Relaxed surfaces of Lu2Mn3O7 (Pnnm)

Miller indices refer to the conventional cell with roughly a = 28.1 Å, b = 6.0 Å, c = 3.5 Å. A slab's termination, or an adsorbate's site, needn't be the most stable one. Unless it was free, the lattice is the bulk crystal's, which may come from another functional.

A (100) slab with H2O added as an adsorbate (2 H, 16 Lu, 24 Mn and 57 O atoms), relaxed in r2SCAN with the first 28 atoms held:
99
Lattice="3.4067 6.0139 0 -6.9358 0 0 0 0 41.5568" pbc="T T F"
O -0.087 1.891 6.415
O 1.616 4.898 6.415
Mn -1.83 0.917 6.834
O -3.612 1.961 6.836
Mn -0.126 3.924 6.834
O -1.909 4.968 6.836
Mn -5.352 1.236 6.856
Mn -3.648 4.243 6.856
O -5.473 1.141 8.673
O -3.769 4.148 8.673
O -1.764 0.984 8.872
O -0.06 3.991 8.872
Lu -3.59 2.051 9.463
Lu -1.886 5.058 9.463
Lu -0.159 2.063 10.003
Lu 1.544 5.07 10.003
O -3.746 0.144 10.68
O -5.17 2.959 10.746
O -2.043 3.151 10.68
O -3.466 5.966 10.746
O -0.193 2.094 12.306
O 1.51 5.101 12.306
Mn -3.601 0.049 12.563
Mn -0.131 0.047 12.592
Mn -1.898 3.056 12.562
Mn 1.573 3.054 12.592
O -3.658 2.092 12.848
O -1.954 5.099 12.848
O -1.709 2.962 14.41
O -0.006 5.969 14.41
O -0.278 0.139 14.475
O 1.425 3.146 14.475
Lu -3.628 2.054 15.156
Lu -1.925 5.061 15.156
Lu -0.147 2.051 15.687
Lu 1.556 5.058 15.687
O -5.239 0.981 16.283
O -3.536 3.987 16.282
O -2.02 1.124 16.515
O -0.316 4.131 16.516
Mn -5.273 1.019 18.284
O -0.138 2.017 18.253
Mn -3.57 4.025 18.283
O 1.566 5.023 18.254
Mn -1.841 1.038 18.359
Mn -0.138 4.044 18.36
O -3.564 2.018 18.773
O -1.862 5.024 18.771
O -1.7 0.984 20.27
O 0.003 3.992 20.272
Mn -3.42 1.962 20.686
Mn -1.72 4.973 20.683
O -5.127 0.988 20.791
Mn 0.005 1.983 20.764
O -3.424 3.992 20.796
Mn 1.711 4.992 20.761
O -3.239 1.874 22.529
O -1.539 4.886 22.525
O -0.028 2.016 22.762
O 1.68 5.034 22.762
Lu -3.413 3.957 23.347
Lu -5.115 0.952 23.351
Lu -1.641 0.945 23.914
Lu 0.074 3.952 23.879
O -3.559 0.034 24.634
O -4.984 2.863 24.569
O -1.846 3.047 24.619
O -3.285 5.876 24.559
O 0.098 3.904 26.193
O -1.625 0.894 26.27
Mn -3.389 5.957 26.438
Mn -5.119 2.954 26.459
Mn -1.658 3.013 26.461
Mn -0.008 5.941 26.487
O -5.088 0.928 26.722
O -3.391 3.902 26.699
O -1.521 2.966 28.334
O 1.648 3.048 28.326
O 3.398 5.999 28.278
O 0.101 5.824 28.363
Lu -5.123 0.967 29.137
Lu -3.394 3.947 29.067
Lu -1.642 0.99 29.339
Lu 0.052 3.941 29.643
O -3.422 2.004 30.186
O 0.134 1.844 30.303
O -1.816 4.995 30.345
O 1.93 4.995 30.337
O 0.082 4.074 32.034
Mn 1.818 5.046 32.126
Mn -3.216 2.158 32.235
Mn -1.726 4.719 32.244
Mn -0.037 1.988 32.307
O -1.713 0.907 32.459
O -3.51 4.109 32.494
O -5.049 1.357 32.745
H -4.978 0.807 33.55
O -1.485 4.966 34.064
H -2.288 4.74 34.544

A (100) slab with H2O added as an adsorbate (2 H, 16 Lu, 24 Mn and 57 O atoms), relaxed in r2SCAN with the first 28 atoms held:
99
Lattice="3.4067 6.0139 0 -6.9358 0 0 0 0 41.5568" pbc="T T F"
O -0.087 1.891 6.415
O 1.616 4.898 6.415
Mn -1.83 0.917 6.834
O -3.612 1.961 6.836
Mn -0.126 3.924 6.834
O -1.909 4.968 6.836
Mn -5.352 1.236 6.856
Mn -3.648 4.243 6.856
O -5.473 1.141 8.673
O -3.769 4.148 8.673
O -1.764 0.984 8.872
O -0.06 3.991 8.872
Lu -3.59 2.051 9.463
Lu -1.886 5.058 9.463
Lu -0.159 2.063 10.003
Lu 1.544 5.07 10.003
O -3.746 0.144 10.68
O -5.17 2.959 10.746
O -2.043 3.151 10.68
O -3.466 5.966 10.746
O -0.193 2.094 12.306
O 1.51 5.101 12.306
Mn -3.601 0.049 12.563
Mn -0.131 0.047 12.592
Mn -1.898 3.056 12.562
Mn 1.573 3.054 12.592
O -3.658 2.092 12.848
O -1.954 5.099 12.848
O -1.709 2.961 14.41
O -0.006 5.968 14.41
O -0.278 0.138 14.475
O 1.425 3.145 14.475
Lu -3.628 2.053 15.156
Lu -1.925 5.059 15.156
Lu -0.148 2.05 15.687
Lu 1.556 5.057 15.688
O -5.24 0.979 16.283
O -3.537 3.986 16.283
O -2.019 1.123 16.515
O -0.316 4.13 16.515
Mn -5.277 1.01 18.284
O -0.138 2.014 18.254
Mn -3.574 4.016 18.284
O 1.565 5.021 18.253
Mn -1.839 1.035 18.359
Mn -0.137 4.042 18.359
O -3.567 2.007 18.771
O -1.864 5.014 18.771
O -1.699 0.981 20.271
O 0.004 3.989 20.271
Mn -3.426 1.953 20.683
Mn -1.723 4.961 20.683
O -5.128 0.975 20.789
Mn 0.011 1.979 20.757
O -3.424 3.981 20.788
Mn 1.715 4.986 20.758
O -3.246 1.866 22.528
O -1.544 4.873 22.527
O -0.026 2.009 22.759
O 1.677 5.016 22.759
Lu -5.119 0.939 23.354
Lu -3.415 3.945 23.355
Lu -1.639 0.935 23.888
Lu 0.066 3.94 23.885
O -3.556 0.023 24.627
O -4.989 2.854 24.57
O -1.852 3.033 24.632
O -3.286 5.859 24.564
O -1.619 0.883 26.207
O 0.086 3.891 26.202
Mn -3.427 5.95 26.446
Mn -5.131 2.953 26.456
Mn -1.661 2.955 26.48
Mn 0.038 5.949 26.472
O -5.084 0.884 26.721
O -3.381 3.887 26.728
O -0.089 0.02 28.289
O 1.612 3.039 28.308
O -1.518 2.859 28.362
O 0.183 5.85 28.352
Lu -5.094 0.933 29.032
Lu -3.398 3.943 29.06
Lu -1.67 0.939 29.526
Lu 0.038 3.958 29.601
O -3.478 2 30.177
O -1.788 5.036 30.154
O 0.201 1.834 30.364
O 1.921 4.894 30.406
O 0.036 4.021 32.1
Mn 0.146 1.874 32.177
Mn -3.448 2.077 32.226
Mn 1.785 4.724 32.237
Mn -1.724 5.093 32.184
O -1.607 1.228 32.406
O -5.167 1.082 32.625
O -3.421 4.099 32.593
H -1.686 0.293 33.818
O 1.643 5.379 34.198
H 2.519 5.16 34.547

A (100) slab with H2O added as an adsorbate (2 H, 16 Lu, 24 Mn and 57 O atoms), relaxed in r2SCAN with the first 28 atoms held:
99
Lattice="3.4067 6.0139 0 -6.9358 0 0 0 0 41.5568" pbc="T T F"
O -0.087 1.891 6.415
O 1.616 4.898 6.415
Mn -1.83 0.917 6.834
O -3.612 1.961 6.836
Mn -0.126 3.924 6.834
O -1.909 4.968 6.836
Mn -5.352 1.236 6.856
Mn -3.648 4.243 6.856
O -5.473 1.141 8.673
O -3.769 4.148 8.673
O -1.764 0.984 8.872
O -0.06 3.991 8.872
Lu -3.59 2.051 9.463
Lu -1.886 5.058 9.463
Lu -0.159 2.063 10.003
Lu 1.544 5.07 10.003
O -3.746 0.144 10.68
O -5.17 2.959 10.746
O -2.043 3.151 10.68
O -3.466 5.966 10.746
O -0.193 2.094 12.306
O 1.51 5.101 12.306
Mn -3.601 0.049 12.563
Mn -0.131 0.047 12.592
Mn -1.898 3.056 12.562
Mn 1.573 3.054 12.592
O -3.658 2.092 12.848
O -1.954 5.099 12.848
O -1.709 2.96 14.409
O -0.006 5.967 14.41
O -0.278 0.137 14.475
O 1.425 3.144 14.475
Lu -3.628 2.051 15.155
Lu -1.925 5.058 15.156
Lu -0.148 2.049 15.688
Lu 1.555 5.056 15.688
O -5.239 0.978 16.282
O -3.536 3.985 16.281
O -2.021 1.121 16.515
O -0.317 4.128 16.515
Mn -5.271 1.015 18.284
O -0.137 2.011 18.252
Mn -3.568 4.021 18.282
O 1.566 5.018 18.253
Mn -1.841 1.031 18.358
Mn -0.137 4.037 18.359
O -3.562 2.013 18.773
O -1.86 5.019 18.772
O -1.7 0.975 20.269
O 0.003 3.982 20.271
Mn -3.419 1.955 20.686
Mn -1.718 4.965 20.684
O -5.126 0.979 20.791
Mn 0.005 1.973 20.765
O -3.423 3.983 20.796
Mn 1.711 4.982 20.762
O -3.238 1.863 22.529
O -1.537 4.874 22.525
O -0.027 2.005 22.764
O 1.682 5.023 22.763
Lu -3.411 3.945 23.347
Lu -5.113 0.94 23.351
Lu -1.639 0.933 23.915
Lu 0.076 3.94 23.881
O -3.558 0.022 24.634
O -4.982 2.85 24.569
O -1.844 3.035 24.62
O -3.283 5.864 24.559
O 0.099 3.889 26.193
O -1.624 0.879 26.27
Mn -3.387 5.942 26.437
Mn -5.117 2.94 26.46
Mn -1.655 3.001 26.462
Mn -0.005 5.927 26.487
O -5.088 0.911 26.722
O -3.389 3.887 26.7
O -1.519 2.951 28.336
O 1.649 3.032 28.327
O -3.537 5.981 28.277
O 0.104 5.807 28.362
Lu -5.122 0.948 29.132
Lu -3.393 3.931 29.071
Lu -1.639 0.974 29.337
Lu 0.052 3.926 29.648
O -3.424 1.982 30.183
O 0.139 1.824 30.305
O -1.812 4.983 30.346
O 1.931 4.98 30.335
O 0.089 4.052 32.035
Mn 1.821 5.02 32.124
Mn -3.24 2.104 32.225
Mn -0.029 1.965 32.307
Mn -1.726 4.725 32.252
O -1.703 0.886 32.465
O -3.51 4.07 32.482
O -5.057 1.18 32.717
H -4.983 0.732 33.579
O -1.488 4.827 34.087
H -2.311 4.6 34.534

A (100) slab with H2O added as an adsorbate (2 H, 16 Lu, 24 Mn and 57 O atoms), relaxed in r2SCAN with the first 28 atoms held:
99
Lattice="3.4067 6.0139 0 -6.9358 0 0 0 0 41.5568" pbc="T T F"
O -0.087 1.891 6.415
O 1.616 4.898 6.415
Mn -1.83 0.917 6.834
O -3.612 1.961 6.836
Mn -0.126 3.924 6.834
O -1.909 4.968 6.836
Mn -5.352 1.236 6.856
Mn -3.648 4.243 6.856
O -5.473 1.141 8.673
O -3.769 4.148 8.673
O -1.764 0.984 8.872
O -0.06 3.991 8.872
Lu -3.59 2.051 9.463
Lu -1.886 5.058 9.463
Lu -0.159 2.063 10.003
Lu 1.544 5.07 10.003
O -3.746 0.144 10.68
O -5.17 2.959 10.746
O -2.043 3.151 10.68
O -3.466 5.966 10.746
O -0.193 2.094 12.306
O 1.51 5.101 12.306
Mn -3.601 0.049 12.563
Mn -0.131 0.047 12.592
Mn -1.898 3.056 12.562
Mn 1.573 3.054 12.592
O -3.658 2.092 12.848
O -1.954 5.099 12.848
O -1.706 2.963 14.409
O -0.003 5.97 14.409
O -0.275 0.142 14.476
O 1.428 3.148 14.475
Lu -3.618 2.063 15.152
Lu -1.914 5.07 15.153
Lu -0.141 2.059 15.691
Lu 1.562 5.066 15.689
O -5.226 0.991 16.282
O -3.523 3.998 16.28
O -2.011 1.136 16.515
O -0.307 4.143 16.515
O -0.118 2.039 18.24
O 1.586 5.045 18.241
Mn -5.254 1.017 18.279
Mn -3.551 4.022 18.276
Mn -1.821 1.042 18.357
Mn -0.117 4.05 18.359
O -3.552 2.027 18.791
O -1.851 5.032 18.788
O -1.682 0.98 20.262
O 0.021 3.988 20.264
Mn -3.41 1.962 20.696
Mn -1.712 4.972 20.693
O -5.118 0.971 20.812
Mn 0.015 1.991 20.78
O -3.415 3.975 20.819
Mn 1.721 5 20.778
O -3.219 1.866 22.539
O -1.519 4.879 22.534
O -0.012 2.011 22.774
O 1.697 5.03 22.775
Lu -5.092 0.949 23.356
Lu -3.39 3.953 23.353
Lu -1.622 0.944 23.931
Lu 0.095 3.949 23.89
O -3.534 0.04 24.645
O -4.957 2.861 24.58
O -1.82 3.056 24.632
O -3.259 5.876 24.567
O 0.136 3.92 26.191
O -1.586 0.915 26.279
Mn -3.36 5.951 26.442
Mn -5.095 2.947 26.472
Mn -1.629 3.021 26.475
Mn 0.014 5.93 26.497
O -5.048 0.941 26.742
O -3.358 3.913 26.722
O -1.49 2.977 28.347
O 1.668 3.046 28.342
O -3.501 5.997 28.28
O 0.124 5.814 28.37
Lu -5.106 0.954 29.143
Lu -3.377 3.944 29.082
Lu -1.617 0.986 29.313
Lu 0.082 3.943 29.681
O -3.409 1.979 30.193
O 0.146 1.825 30.316
O 1.958 5.016 30.34
O -1.805 4.978 30.365
O 0.098 4.047 32.035
Mn -3.281 2.085 32.219
Mn 1.892 5.087 32.15
Mn 0.008 1.963 32.32
Mn -1.71 4.685 32.266
O -1.719 0.91 32.516
O -3.516 4.044 32.511
O -5.066 1.147 32.764
H -4.981 0.669 33.61
O -1.474 4.785 34.103
H -2.29 4.55 34.557

A (100) slab (16 Lu, 24 Mn and 56 O atoms), relaxed in r2SCAN with the first 28 atoms held:
96
Lattice="3.4067 6.0139 0 -6.9358 0 0 0 0 41.5568" pbc="T T F"
O -0.087 1.891 6.415
O 1.616 4.898 6.415
Mn -1.83 0.917 6.834
O -3.612 1.961 6.836
Mn -0.126 3.924 6.834
O -1.909 4.968 6.836
Mn -5.352 1.236 6.856
Mn -3.648 4.243 6.856
O -5.473 1.141 8.673
O -3.769 4.148 8.673
O -1.764 0.984 8.872
O -0.06 3.991 8.872
Lu -3.59 2.051 9.463
Lu -1.886 5.058 9.463
Lu -0.159 2.063 10.003
Lu 1.544 5.07 10.003
O -3.746 0.144 10.68
O -5.17 2.959 10.746
O -2.043 3.151 10.68
O -3.466 5.966 10.746
O -0.193 2.094 12.306
O 1.51 5.101 12.306
Mn -3.601 0.049 12.563
Mn -0.131 0.047 12.592
Mn -1.898 3.056 12.562
Mn 1.573 3.054 12.592
O -3.658 2.092 12.848
O -1.954 5.099 12.848
O -1.707 2.963 14.409
O -0.003 5.97 14.409
O -0.275 0.141 14.475
O 1.428 3.148 14.475
Lu -3.618 2.063 15.153
Lu -1.915 5.07 15.153
Lu -0.141 2.059 15.69
Lu 1.562 5.065 15.69
O -5.227 0.991 16.281
O -3.524 3.998 16.281
O -2.011 1.135 16.515
O -0.307 4.142 16.515
O -0.118 2.038 18.242
O 1.586 5.045 18.242
Mn -5.254 1.015 18.277
Mn -3.551 4.022 18.278
Mn -1.821 1.042 18.359
Mn -0.118 4.049 18.358
O -3.553 2.025 18.789
O -1.85 5.032 18.789
O -1.684 0.981 20.264
O 0.019 3.989 20.264
Mn -3.416 1.964 20.694
Mn -1.713 4.971 20.694
O -5.12 0.968 20.811
Mn 0.017 1.992 20.774
O -3.416 3.975 20.81
Mn 1.721 4.998 20.774
O -3.227 1.871 22.537
O -1.524 4.878 22.537
O -0.011 2.015 22.771
O 1.693 5.023 22.771
Lu -5.096 0.948 23.362
Lu -3.393 3.955 23.363
Lu -1.62 0.944 23.899
Lu 0.084 3.951 23.899
O -3.53 0.043 24.644
O -4.963 2.866 24.576
O -1.827 3.051 24.644
O -3.26 5.873 24.575
O -1.581 0.914 26.204
O 0.123 3.921 26.204
Mn -5.108 2.961 26.46
Mn -1.635 2.959 26.491
Mn -3.405 5.968 26.459
Mn 0.068 5.964 26.491
O -5.045 0.911 26.743
O -3.342 3.918 26.743
O -0.069 0.046 28.304
O 1.634 3.053 28.305
O -1.493 2.865 28.376
O 0.211 5.87 28.376
Lu -5.083 0.936 29.041
Lu -3.38 3.943 29.041
Lu -1.645 0.963 29.597
Lu 0.059 3.969 29.603
O -3.49 2.008 30.186
O -1.787 5.016 30.185
O 0.252 1.876 30.369
O 1.955 4.887 30.371
O -1.705 0.888 32.169
Mn -3.514 1.907 32.216
Mn 0.302 2.023 32.184
O -0.007 3.891 32.16
Mn -1.81 4.915 32.215
Mn 2.013 5.035 32.184
O -5.254 0.877 32.672
O -3.548 3.885 32.672

A (100) slab with NH3 added as an adsorbate (3 H, 16 Lu, 24 Mn, 1 N and 56 O atoms), relaxed in r2SCAN with the first 28 atoms held:
100
Lattice="3.4067 6.0139 0 -6.9358 0 0 0 0 41.5568" pbc="T T F"
O -0.087 1.891 6.415
O 1.616 4.898 6.415
Mn -1.83 0.917 6.834
O -3.612 1.961 6.836
Mn -0.126 3.924 6.834
O -1.909 4.968 6.836
Mn -5.352 1.236 6.856
Mn -3.648 4.243 6.856
O -5.473 1.141 8.673
O -3.769 4.148 8.673
O -1.764 0.984 8.872
O -0.06 3.991 8.872
Lu -3.59 2.051 9.463
Lu -1.886 5.058 9.463
Lu -0.159 2.063 10.003
Lu 1.544 5.07 10.003
O -3.746 0.144 10.68
O -5.17 2.959 10.746
O -2.043 3.151 10.68
O -3.466 5.966 10.746
O -0.193 2.094 12.306
O 1.51 5.101 12.306
Mn -3.601 0.049 12.563
Mn -0.131 0.047 12.592
Mn -1.898 3.056 12.562
Mn 1.573 3.054 12.592
O -3.658 2.092 12.848
O -1.954 5.099 12.848
O -1.709 2.961 14.41
O -0.006 5.968 14.41
O -0.278 0.138 14.475
O 1.425 3.145 14.475
Lu -3.628 2.052 15.156
Lu -1.925 5.059 15.156
Lu -0.148 2.051 15.687
Lu 1.556 5.058 15.687
O -5.24 0.979 16.283
O -3.537 3.986 16.282
O -2.019 1.123 16.515
O -0.316 4.13 16.515
Mn -5.277 1.009 18.283
O -0.138 2.014 18.254
Mn -3.573 4.017 18.283
O 1.565 5.021 18.254
Mn -1.84 1.036 18.359
Mn -0.136 4.043 18.359
O -3.567 2.008 18.771
O -1.864 5.014 18.771
O -1.699 0.982 20.271
O 0.004 3.989 20.271
Mn -3.427 1.955 20.683
Mn -1.723 4.961 20.683
O -5.127 0.975 20.788
Mn 0.011 1.98 20.757
O -3.424 3.982 20.789
Mn 1.715 4.987 20.757
O -3.247 1.867 22.527
O -1.544 4.873 22.527
O -0.026 2.009 22.757
O 1.677 5.016 22.758
Lu -5.119 0.939 23.354
Lu -3.415 3.946 23.356
Lu -1.639 0.934 23.885
Lu 0.065 3.943 23.886
O -3.556 0.026 24.633
O -4.991 2.852 24.565
O -1.851 3.031 24.628
O -3.286 5.863 24.567
O -1.619 0.884 26.202
O 0.085 3.892 26.203
Mn -5.137 2.945 26.448
Mn -1.658 2.945 26.472
Mn -3.427 5.964 26.451
Mn 0.042 5.959 26.482
O -5.084 0.882 26.728
O -3.381 3.888 26.716
O -0.093 0.034 28.299
O 1.606 3.031 28.292
O -1.514 2.845 28.354
O 0.184 5.864 28.367
Lu -3.391 3.938 29.012
Lu -5.106 0.938 29.055
Lu -1.662 0.951 29.591
Lu 0.03 3.946 29.566
O -3.488 2.032 30.156
O -1.795 5.011 30.16
O 1.928 4.85 30.348
O 0.217 1.872 30.409
O -1.666 0.997 32.138
Mn 1.817 4.826 32.147
Mn 0.079 1.804 32.245
Mn -3.442 2.062 32.177
O 0.073 4.115 32.225
Mn -1.754 5.068 32.191
O -5.131 1.067 32.59
O -3.474 4.084 32.662
N -0.156 2.059 34.304
H -0.491 3.001 34.476
H -0.808 1.389 34.695
H 0.761 1.935 34.718

A (100) slab with NH3 added as an adsorbate (3 H, 16 Lu, 24 Mn, 1 N and 56 O atoms), relaxed in r2SCAN with the first 28 atoms held:
100
Lattice="3.4067 6.0139 0 -6.9358 0 0 0 0 41.5568" pbc="T T F"
O -0.087 1.891 6.415
O 1.616 4.898 6.415
Mn -1.83 0.917 6.834
O -3.612 1.961 6.836
Mn -0.126 3.924 6.834
O -1.909 4.968 6.836
Mn -5.352 1.236 6.856
Mn -3.648 4.243 6.856
O -5.473 1.141 8.673
O -3.769 4.148 8.673
O -1.764 0.984 8.872
O -0.06 3.991 8.872
Lu -3.59 2.051 9.463
Lu -1.886 5.058 9.463
Lu -0.159 2.063 10.003
Lu 1.544 5.07 10.003
O -3.746 0.144 10.68
O -5.17 2.959 10.746
O -2.043 3.151 10.68
O -3.466 5.966 10.746
O -0.193 2.094 12.306
O 1.51 5.101 12.306
Mn -3.601 0.049 12.563
Mn -0.131 0.047 12.592
Mn -1.898 3.056 12.562
Mn 1.573 3.054 12.592
O -3.658 2.092 12.848
O -1.954 5.099 12.848
O -1.709 2.961 14.41
O -0.006 5.968 14.41
O -0.278 0.138 14.475
O 1.425 3.145 14.475
Lu -3.628 2.052 15.155
Lu -1.925 5.059 15.156
Lu -0.148 2.051 15.688
Lu 1.555 5.057 15.687
O -5.24 0.979 16.283
O -3.537 3.985 16.282
O -2.02 1.124 16.514
O -0.317 4.131 16.516
Mn -5.275 1.012 18.284
O -0.138 2.014 18.253
Mn -3.574 4.016 18.283
O 1.565 5.02 18.253
Mn -1.841 1.036 18.358
Mn -0.137 4.043 18.36
O -3.566 2.009 18.774
O -1.866 5.016 18.771
O -1.7 0.981 20.269
O 0.003 3.99 20.273
Mn -3.421 1.952 20.686
Mn -1.724 4.965 20.682
O -5.129 0.981 20.792
Mn 0.004 1.98 20.764
O -3.426 3.983 20.797
Mn 1.712 4.99 20.762
O -3.239 1.862 22.531
O -1.542 4.877 22.523
O -0.034 2.004 22.762
O 1.68 5.03 22.762
Lu -5.118 0.943 23.348
Lu -3.416 3.946 23.345
Lu -1.645 0.937 23.929
Lu 0.074 3.941 23.869
O -3.561 0.023 24.632
O -4.987 2.855 24.566
O -1.845 3.036 24.617
O -3.292 5.87 24.556
O 0.1 3.897 26.179
O -1.637 0.883 26.334
Mn -3.37 5.929 26.432
Mn -5.121 2.948 26.46
Mn -1.654 3.038 26.461
Mn -0.041 5.903 26.486
O -5.092 0.936 26.71
O -3.401 3.889 26.684
O -1.515 3.011 28.327
O 1.644 3.05 28.334
O -3.492 5.949 28.263
O 0.056 5.768 28.352
Lu -5.129 0.963 29.132
Lu -3.4 3.925 29.093
Lu -1.645 0.973 29.177
Lu 0.054 3.928 29.71
O -3.393 1.954 30.131
O 0.078 1.812 30.251
O 1.935 5.025 30.324
O -1.815 5.009 30.363
O 0.097 4.001 32.106
Mn 1.942 5.029 32.13
Mn -3.424 1.9 32.188
Mn -1.747 4.951 32.221
Mn 0.058 1.854 32.261
O -5.12 0.89 32.519
O -3.473 3.952 32.484
O -1.704 0.843 32.567
N -1.503 4.812 34.279
H -0.642 4.315 34.478
H -1.431 5.778 34.581
H -2.292 4.354 34.721

A (100) slab with NH3 added as an adsorbate (3 H, 16 Lu, 24 Mn, 1 N and 56 O atoms), relaxed in r2SCAN with the first 28 atoms held:
100
Lattice="3.4067 6.0139 0 -6.9358 0 0 0 0 41.5568" pbc="T T F"
O -0.087 1.891 6.415
O 1.616 4.898 6.415
Mn -1.83 0.917 6.834
O -3.612 1.961 6.836
Mn -0.126 3.924 6.834
O -1.909 4.968 6.836
Mn -5.352 1.236 6.856
Mn -3.648 4.243 6.856
O -5.473 1.141 8.673
O -3.769 4.148 8.673
O -1.764 0.984 8.872
O -0.06 3.991 8.872
Lu -3.59 2.051 9.463
Lu -1.886 5.058 9.463
Lu -0.159 2.063 10.003
Lu 1.544 5.07 10.003
O -3.746 0.144 10.68
O -5.17 2.959 10.746
O -2.043 3.151 10.68
O -3.466 5.966 10.746
O -0.193 2.094 12.306
O 1.51 5.101 12.306
Mn -3.601 0.049 12.563
Mn -0.131 0.047 12.592
Mn -1.898 3.056 12.562
Mn 1.573 3.054 12.592
O -3.658 2.092 12.848
O -1.954 5.099 12.848
O -1.709 2.961 14.41
O -0.006 5.968 14.41
O -0.278 0.138 14.475
O 1.425 3.145 14.475
Lu -3.628 2.052 15.156
Lu -1.925 5.059 15.156
Lu -0.148 2.05 15.688
Lu 1.556 5.057 15.687
O -5.24 0.979 16.282
O -3.537 3.986 16.282
O -2.02 1.122 16.515
O -0.316 4.13 16.515
Mn -5.275 1.01 18.283
O -0.138 2.013 18.253
Mn -3.572 4.017 18.282
O 1.566 5.02 18.255
Mn -1.84 1.035 18.359
Mn -0.137 4.041 18.359
O -3.566 2.009 18.771
O -1.863 5.015 18.771
O -1.7 0.981 20.271
O 0.003 3.988 20.271
Mn -3.426 1.955 20.683
Mn -1.723 4.962 20.683
O -5.128 0.976 20.788
Mn 0.009 1.979 20.759
O -3.425 3.983 20.79
Mn 1.712 4.986 20.758
O -3.246 1.867 22.527
O -1.543 4.874 22.526
O -0.027 2.01 22.758
O 1.677 5.017 22.759
Lu -5.119 0.94 23.352
Lu -3.415 3.947 23.353
Lu -1.64 0.933 23.887
Lu 0.065 3.944 23.887
O -3.56 0.027 24.633
O -4.991 2.853 24.565
O -1.85 3.031 24.623
O -3.284 5.863 24.565
O -1.619 0.881 26.205
O 0.085 3.893 26.207
Mn -5.132 2.943 26.448
Mn -3.419 5.963 26.448
Mn -1.66 2.946 26.466
Mn 0.031 5.962 26.485
O -5.088 0.889 26.732
O -3.38 3.889 26.71
O -0.081 0.023 28.297
O -1.52 2.847 28.346
O 1.62 3.03 28.297
O 0.169 5.872 28.367
Lu -3.38 3.929 29.011
Lu -5.12 0.95 29.09
Lu -1.65 0.944 29.563
Lu 0.031 3.943 29.558
O -3.475 2.02 30.193
O -1.796 5.016 30.179
O 1.949 4.842 30.336
O 0.172 1.9 30.412
O -1.659 0.859 32.122
O 0.085 4.033 32.133
Mn 1.848 4.859 32.121
Mn -3.271 2.1 32.216
Mn -1.796 4.955 32.207
Mn -0.217 2.108 32.266
O -4.912 0.931 32.741
O -3.508 4.023 32.655
H -5.357 1.187 33.576
N -0.126 2.072 34.171
H -0.056 2.971 34.633
H -0.841 1.538 34.652

A (100) slab with NH3 added as an adsorbate (3 H, 16 Lu, 24 Mn, 1 N and 56 O atoms), relaxed in r2SCAN with the first 28 atoms held:
100
Lattice="3.4067 6.0139 0 -6.9358 0 0 0 0 41.5568" pbc="T T F"
O -0.087 1.891 6.415
O 1.616 4.898 6.415
Mn -1.83 0.917 6.834
O -3.612 1.961 6.836
Mn -0.126 3.924 6.834
O -1.909 4.968 6.836
Mn -5.352 1.236 6.856
Mn -3.648 4.243 6.856
O -5.473 1.141 8.673
O -3.769 4.148 8.673
O -1.764 0.984 8.872
O -0.06 3.991 8.872
Lu -3.59 2.051 9.463
Lu -1.886 5.058 9.463
Lu -0.159 2.063 10.003
Lu 1.544 5.07 10.003
O -3.746 0.144 10.68
O -5.17 2.959 10.746
O -2.043 3.151 10.68
O -3.466 5.966 10.746
O -0.193 2.094 12.306
O 1.51 5.101 12.306
Mn -3.601 0.049 12.563
Mn -0.131 0.047 12.592
Mn -1.898 3.056 12.562
Mn 1.573 3.054 12.592
O -3.658 2.092 12.848
O -1.954 5.099 12.848
O -1.707 2.963 14.409
O -0.003 5.97 14.409
O -0.275 0.142 14.475
O 1.428 3.148 14.475
Lu -3.618 2.063 15.153
Lu -1.915 5.07 15.153
Lu -0.141 2.059 15.69
Lu 1.562 5.066 15.69
O -5.227 0.991 16.281
O -3.524 3.998 16.281
O -2.011 1.136 16.515
O -0.307 4.142 16.515
O -0.119 2.038 18.243
O 1.585 5.045 18.242
Mn -5.255 1.015 18.278
Mn -3.552 4.022 18.277
Mn -1.822 1.043 18.358
Mn -0.118 4.05 18.358
O -3.554 2.026 18.788
O -1.851 5.032 18.788
O -1.684 0.982 20.264
O 0.02 3.989 20.264
Mn -3.416 1.965 20.693
Mn -1.713 4.971 20.693
O -5.119 0.968 20.81
Mn 0.018 1.992 20.773
O -3.416 3.976 20.81
Mn 1.721 4.999 20.773
O -3.227 1.872 22.536
O -1.524 4.878 22.537
O -0.011 2.016 22.769
O 1.692 5.023 22.77
Lu -5.096 0.948 23.36
Lu -3.393 3.956 23.362
Lu -1.62 0.943 23.897
Lu 0.083 3.953 23.899
O -3.532 0.046 24.646
O -4.964 2.864 24.573
O -1.827 3.05 24.641
O -3.258 5.875 24.577
O -1.58 0.914 26.201
O 0.123 3.923 26.203
Mn -5.111 2.955 26.455
Mn -1.635 2.954 26.485
Mn -3.403 5.974 26.461
Mn 0.067 5.97 26.495
O -5.045 0.912 26.749
O -3.342 3.921 26.739
O -0.069 0.055 28.309
O 1.631 3.05 28.299
O -1.487 2.856 28.367
O 0.211 5.875 28.379
Lu -3.372 3.95 29.024
Lu -5.086 0.949 29.062
Lu -1.638 0.959 29.613
Lu 0.056 3.955 29.573
O -3.475 2.037 30.163
O -1.775 5.019 30.171
O 0.238 1.88 30.428
O 1.947 4.851 30.363
O -1.665 1.01 32.14
Mn -3.433 2.098 32.177
Mn 1.827 4.819 32.174
Mn -1.731 5.102 32.197
Mn 0.085 1.788 32.267
O 0.085 4.136 32.265
O -5.119 1.101 32.633
O -3.458 4.121 32.691
N -0.165 2.078 34.317
H -0.264 3.081 34.436
H -0.976 1.605 34.696
H 0.681 1.756 34.773
